Relaxed crystal structures

MgPt4Zn3 (P4/mmm), relaxed in r2SCAN:
{"group": "P4/mmm", "cell": {"a": 4.063, "c": 6.992}, "sites": [["Mg", "1a", 0, 0, 0], ["Zn", "1c", 0.5, 0.5, 0], ["Zn", "1b", 0, 0, 0.5], ["Zn", "1d", 0.5, 0.5, 0.5], ["Pt", "4i", 0, 0.5, 0.2561]]}

MgRh4Zn3 (P4/mmm), relaxed in r2SCAN:
{"group": "P4/mmm", "cell": {"a": 4.254, "c": 6.016}, "sites": [["Mg", "1a", 0, 0, 0], ["Zn", "1c", 0.5, 0.5, 0], ["Zn", "1b", 0, 0, 0.5], ["Zn", "1d", 0.5, 0.5, 0.5], ["Rh", "4i", 0, 0.5, 0.2561]]}

MgIr4Zn3 (P4/mmm), relaxed in r2SCAN:
{"group": "P4/mmm", "cell": {"a": 4.271, "c": 6.049}, "sites": [["Mg", "1a", 0, 0, 0], ["Zn", "1c", 0.5, 0.5, 0], ["Zn", "1b", 0, 0, 0.5], ["Zn", "1d", 0.5, 0.5, 0.5], ["Ir", "4i", 0, 0.5, 0.2558]]}

MgIr3Pt2Zn4 (P4/mmm), relaxed in r2SCAN:
{"group": "P4/mmm", "cell": {"a": 3.038, "c": 15.138}, "sites": [["Mg", "1a", 0, 0, 0], ["Pt", "2h", 0.5, 0.5, 0.1075], ["Zn", "2g", 0, 0, 0.21], ["Ir", "2h", 0.5, 0.5, 0.3056], ["Zn", "2g", 0, 0, 0.4031], ["Ir", "1d", 0.5, 0.5, 0.5]]}

MgIr2Pt2Zn3 (P4/mmm), relaxed in r2SCAN:
{"group": "P4/mmm", "cell": {"a": 3.056, "c": 12.059}, "sites": [["Mg", "1a", 0, 0, 0], ["Pt", "2h", 0.5, 0.5, 0.133], ["Zn", "2g", 0, 0, 0.2601], ["Ir", "2h", 0.5, 0.5, 0.3787], ["Zn", "1b", 0, 0, 0.5]]}

MgIr3Pt2Zn4 (P4/mmm), relaxed in r2SCAN:
{"group": "P4/mmm", "cell": {"a": 3.021, "c": 30.685}, "sites": [["Pt", "1c", 0.5, 0.5, 0], ["Mg", "2g", 0, 0, 0.0548], ["Pt", "2h", 0.5, 0.5, 0.1094], ["Zn", "2g", 0, 0, 0.1603], ["Ir", "2h", 0.5, 0.5, 0.2083], ["Zn", "2g", 0, 0, 0.2566], ["Ir", "2h", 0.5, 0.5, 0.3047], ["Zn", "2g", 0, 0, 0.353], ["Ir", "2h", 0.5, 0.5, 0.4013], ["Zn", "2g", 0, 0, 0.4492], ["Pt", "1d", 0.5, 0.5, 0.5]]}

Mg2Ir5Pt5Zn8 (P4/mmm), relaxed in r2SCAN:
{"group": "P4/mmm", "cell": {"a": 4.302, "c": 15.137}, "sites": [["Mg", "2f", 0, 0.5, 0], ["Pt", "2g", 0, 0, 0.1067], ["Pt", "2h", 0.5, 0.5, 0.1067], ["Zn", "4i", 0, 0.5, 0.2085], ["Ir", "2g", 0, 0, 0.3036], ["Ir", "2h", 0.5, 0.5, 0.3045], ["Zn", "4i", 0, 0.5, 0.401], ["Pt", "1b", 0, 0, 0.5], ["Ir", "1d", 0.5, 0.5, 0.5]]}

MgCr7Rh2 (P4/mmm), relaxed in r2SCAN:
{"group": "P4/mmm", "cell": {"a": 2.988, "c": 15.109}, "sites": [["Mg", "1a", 0, 0, 0], ["Rh", "2h", 0.5, 0.5, 0.1074], ["Cr", "2g", 0, 0, 0.2094], ["Cr", "2h", 0.5, 0.5, 0.3044], ["Cr", "2g", 0, 0, 0.4024], ["Cr", "1d", 0.5, 0.5, 0.5]]}
